Relaxed structures: amorphous Ti50Nb37Ta13 oxide

A learned potential made each cell by melting and quenching, and DFT then relaxed it at 0 K.

A cell of the glass, with its volume free (Nb12O72Ta4Ti16), relaxed in r2SCAN+rVV10:
104
Lattice="10.969 0 0 0 10.969 0 0 0 10.969" pbc="T T T"
O 7.968 6.177 0.223
O 0.765 3.267 0.289
Nb 3.632 7.479 0.332
Ti 8.719 0.541 0.373
O 1.897 5.877 0.401
Ta 0.603 9.34 0.392
Ti 10.013 3.779 0.551
O 4.962 8.754 0.665
Nb 5.994 2.616 0.923
O 9.809 1.855 1.007
O 5.199 6.21 1.006
O 7.006 4.148 1.239
O 0.183 7.791 1.194
Ti 6.522 9.607 1.226
O 5.419 0.476 1.445
Ti 0.752 1.331 1.629
O 10.25 5.059 1.835
O 7.367 8.039 1.769
Nb 6.716 6.021 1.902
O 0.483 10.543 1.936
O 8.053 10.793 1.919
Ti 0.748 6.094 2.097
O 3.003 7.412 2.083
O 4.575 2.737 2.25
O 2.355 1.635 2.539
Ti 4.054 0.733 2.647
O 1.842 4.811 2.849
O 3.522 9.996 2.912
O 6.921 2.278 2.999
O 0.162 2.479 3.091
O 6.39 9.737 3.33
O 5.918 4.848 3.426
O 5.667 7.309 3.373
Nb 4.099 8.267 3.55
O 0.288 6.972 3.643
Nb 7.343 0.604 3.687
O 8.013 6.38 3.652
Ti 1.884 3.328 3.784
Ti 7.491 8.279 3.895
O 9.082 1.061 4.081
Nb 5.33 3.259 4.077
O 5.032 1.003 4.206
O 9.205 8.872 4.202
O 3.025 7.058 4.467
O 3.561 3.366 4.641
O 9.054 3.968 4.78
Ta 10.248 2.432 4.883
Ta 10.755 8.048 5.04
O 1.189 9.364 4.956
O 0.813 3.563 5.235
O 0.54 0.961 5.447
Nb 8.275 5.564 5.363
O 4.377 8.944 5.438
O 6.946 0.095 5.483
O 6.46 3.064 5.611
O 7.182 8.055 5.734
O 3.085 0.083 5.978
O 9.606 6.678 5.956
Nb 5.101 10.884 6.103
O 1.162 7.099 6.246
Ti 3.077 7.62 6.177
O 6.709 5.502 6.38
Nb 1.368 10.642 6.403
O 9.478 1.984 6.608
O 4.9 1.479 7.029
O 3.906 6.306 6.97
O 10.665 9.121 7.008
Ti 6.608 3.773 7.282
Ti 7.208 8.349 7.539
O 8.585 4.326 7.594
O 2.362 8.871 7.575
O 5.9 10.06 7.639
O 4.815 3.928 7.848
Ti 0.929 7.851 7.956
O 8.258 9.843 8.078
O 0.414 0.291 8.178
O 7.152 2.182 8.214
Ta 9.175 2.609 8.334
O 2.753 1.13 8.409
Ti 4.977 5.987 8.429
O 8.439 7.16 8.429
O 5.818 7.584 8.405
O 1.372 6.147 8.597
O 0.059 2.976 8.71
Ti 9.984 10.095 8.698
Nb 4.252 2.268 8.762
Ti 6.882 0.256 9.019
O 6.623 5.097 9.031
O 9.011 0.854 9.27
Ti 1.315 1.73 9.332
O 5.2 0.749 9.446
O 2.544 3.341 9.389
O 0.115 8.681 9.441
Nb 8.392 5.623 9.524
O 3.817 6.276 9.763
Nb 1.365 4.87 9.911
O 8.752 3.603 10.094
O 10.446 5.268 10.146
O 4.907 3.052 10.466
O 7.172 10.114 10.511
O 9.864 10.128 10.713
O 1.271 0.684 10.823
O 2.368 8.821 10.78
O 7.267 1.602 10.901

A cell of the glass, with its volume free (Nb12O72Ta4Ti16), relaxed in r2SCAN+rVV10:
104
Lattice="11.2156 0 0 0 11.2156 0 0 0 11.2156" pbc="T T T"
O 5.598 9.084 -0.001
O 5.012 0.662 0.308
Ti 2.53 5.313 0.335
O 2.144 7.401 0.297
O 9.086 8.838 0.305
Ta 1.225 1.938 0.386
Ti 7.265 8.263 0.372
O 0.531 0.185 0.545
O 6.987 6.551 0.532
Ti 3.808 8.379 0.519
O 2.681 3.484 0.637
Nb 6.12 2.446 0.773
Ti 10.366 10.276 0.891
O 9.483 4.295 0.996
O 3.122 9.903 1.109
O 6.4 4.167 1.302
O 0.802 5.507 1.263
Ti 0.425 7.459 1.468
Ti 4.069 0.174 1.745
O 2.51 1.263 1.883
O 0.794 3.007 2.138
O 4.522 7.622 2.089
O 9.54 0.147 2.152
O 7.457 8.685 2.225
O 11.022 9.112 2.308
O 7.17 1.669 2.432
O 4.716 2.27 2.358
Ta 10.753 4.394 2.424
O 10.03 6.633 2.358
Nb 3.066 3.099 2.605
O 3.321 5.04 2.566
O 5.178 10.292 2.698
O 1.693 7.355 2.837
Nb 8.722 1.419 3.271
O 9.586 3.07 3.349
Ti 3.306 6.744 3.331
Nb 5.866 8.705 3.453
Ta 8.809 7.584 3.594
O 0.772 0.155 3.943
O 0.317 5.086 4.003
O 7.092 7.106 4.047
O 2.505 2.757 4.325
O 9.237 9.266 4.302
Ti 11.049 9.836 4.334
O 4.399 7.873 4.461
O 3.473 0.201 4.753
O 6.553 9.719 4.802
O 8.365 0.647 4.949
O 0.724 8.439 4.901
Ti 0.718 6.587 4.955
O 9.666 6.646 5.033
Ti 1.704 1.245 5.052
O 2.604 6.369 5.074
O 0.24 2.084 5.836
O 10.856 10.473 6.139
Nb 7.515 10.639 6.236
Ti 3.834 7.495 6.31
O 9.617 3.889 6.365
Ti 3.971 10.987 6.377
O 7.613 5.856 6.632
O 0.3 6.151 6.647
O 3.477 9.248 6.595
O 5.885 0.123 6.689
Ti 9.391 5.689 6.701
O 5.496 7.162 6.693
O 2.434 0.88 6.816
O 7.814 8.933 6.933
Nb 10.87 2.949 7.431
O 1.446 3.714 7.497
O 2.977 6.401 7.629
O 8.79 0.226 7.695
Ti 10.607 10.713 7.831
Nb 7.069 7.298 7.854
Nb 1.458 5.508 8.158
O 9.087 6.815 8.216
O 0.231 1.187 8.277
O 5.738 8.946 8.445
O 10.17 9.128 8.526
Ti 2.075 0.593 8.64
O 10.665 4.705 8.579
O 3.898 11.174 8.565
O 1.257 10.178 8.845
O 9.306 2.607 8.868
O 0.764 7.287 8.975
O 6.108 6.182 9.113
O 6.743 0.083 9.445
Ta 8.423 1.026 9.579
Nb 5.21 10.195 9.552
O 7.771 8.132 9.694
Nb 9.721 7.867 9.816
Ti 1.601 8.582 9.823
O 1.916 5.034 9.922
O 3.447 8.859 9.89
O 7.873 4.549 10.036
O 2.327 1.601 10.097
Nb 9.641 4.314 10.31
O 5.434 3.323 10.415
O 9.617 11.143 10.378
O 10.124 6.208 10.629
Nb 6.009 5.169 10.711
O 11.076 2.868 10.778
O 7.762 1.953 11.102
O 0.145 8.713 11.052
O 4.282 5.888 11.188

A cell of the glass, with its volume free (Nb12O72Ta4Ti16), relaxed in r2SCAN+rVV10:
104
Lattice="10.9232 0 0 0 10.9232 0 0 0 10.9232" pbc="T T T"
O 0.628 3.829 0.162
O 9.425 10.271 0.217
O 8.458 2.942 0.285
Ti 5.606 0.302 0.545
Ta 0.001 6.248 0.467
Ta 8.134 8.553 0.482
Ti 4.817 3.753 0.556
O 7.336 6.834 0.565
O 3.834 10.4 0.583
Ti 7.63 5.061 0.678
Nb 8.729 1.071 0.819
O 6.577 9.677 0.767
O 4.29 7.128 0.97
O 1.997 5.852 1.091
O 1.042 10.917 1.278
O 3.258 3.365 1.396
O 7.024 1.199 1.668
Ti 1.62 4.027 1.731
O 0.061 7.654 1.696
O 5.992 4.476 1.768
O 10.827 5.105 2.222
O 4.687 0.955 2.328
O 8.557 8.82 2.302
O 2.393 8.696 2.419
Ti 3.28 10.353 2.43
O 9.447 0.731 2.535
O 8.293 5.115 2.472
O 0.779 2.534 2.792
Nb 4.466 7.555 2.768
Ti 0.568 0.688 2.974
O 4.644 9.379 3.235
O 6.025 6.743 3.253
Ti 0.832 8.266 3.296
Ta 6.093 1.378 3.55
O 2.259 0.343 3.587
Ti 6.6 4.864 3.601
O 3.206 6.484 3.644
O 10.765 9.777 3.637
O 7.009 3.005 3.754
O 2.251 4.137 3.796
Nb 9.732 5.377 3.784
O 7.002 10.711 3.843
Ta 8.74 9.938 3.891
O 10.611 6.911 4.213
O 4.996 4.631 4.384
O 0.152 1.323 4.887
Nb 1.028 3.039 4.864
O 10.288 4 4.903
O 8.015 5.573 4.892
O 1.751 8.414 4.999
O 8.355 8.491 4.973
Nb 3.333 5.216 5.11
O 5.14 1.498 5.173
O 9.006 0.229 5.373
Ti 7.854 7.101 6.011
O 2.191 2.298 6.093
O 1.62 4.82 6.144
O 3.622 6.799 6.136
O 6.131 7.298 6.155
O 4.153 3.959 6.557
Nb 10.394 0.26 6.655
Nb 1.407 8.75 6.729
O 10.403 9.185 6.719
O 1.362 10.732 6.691
Ti 4.918 2.12 6.882
O 0.72 7.09 7.41
O 5.829 9.317 7.447
Nb 4.743 7.539 7.531
O 8.744 7.304 7.571
O 3.768 1.098 7.7
O 6.574 1.307 7.683
O 3.079 9.001 7.746
O 0.057 1.692 7.789
Ti 1.985 1.801 7.889
Ti 1.195 5.408 7.936
O 8.798 10.519 7.913
O 5.469 5.926 8.139
Ti 4.17 4.608 8.336
O 5.417 3.225 8.447
O 3.02 6.194 8.445
Nb 6.876 10.456 8.408
O 2.381 3.485 8.492
O 10.73 4.455 8.528
Ti 9.47 8.682 8.578
O 8.574 3.085 8.667
O 0.125 9.581 9.124
Nb 7.009 2.633 9.417
O 2.055 0.337 9.499
O 4.496 7.993 9.489
O 7.731 8.984 9.462
Nb 3.405 9.829 9.613
O 5.213 10.616 9.581
O 1.124 6.323 9.854
Ti 10.085 3.479 9.96
O 7.394 0.783 10.111
O 6.576 4.354 10.267
O 4 4.933 10.297
Nb 3.046 6.75 10.441
O 9.682 7.692 10.396
O 10.374 1.546 10.472
O 2.3 8.58 10.502
Ti 0.347 10.827 10.472
O 5.334 2.137 10.818
O 9.385 5.164 10.784
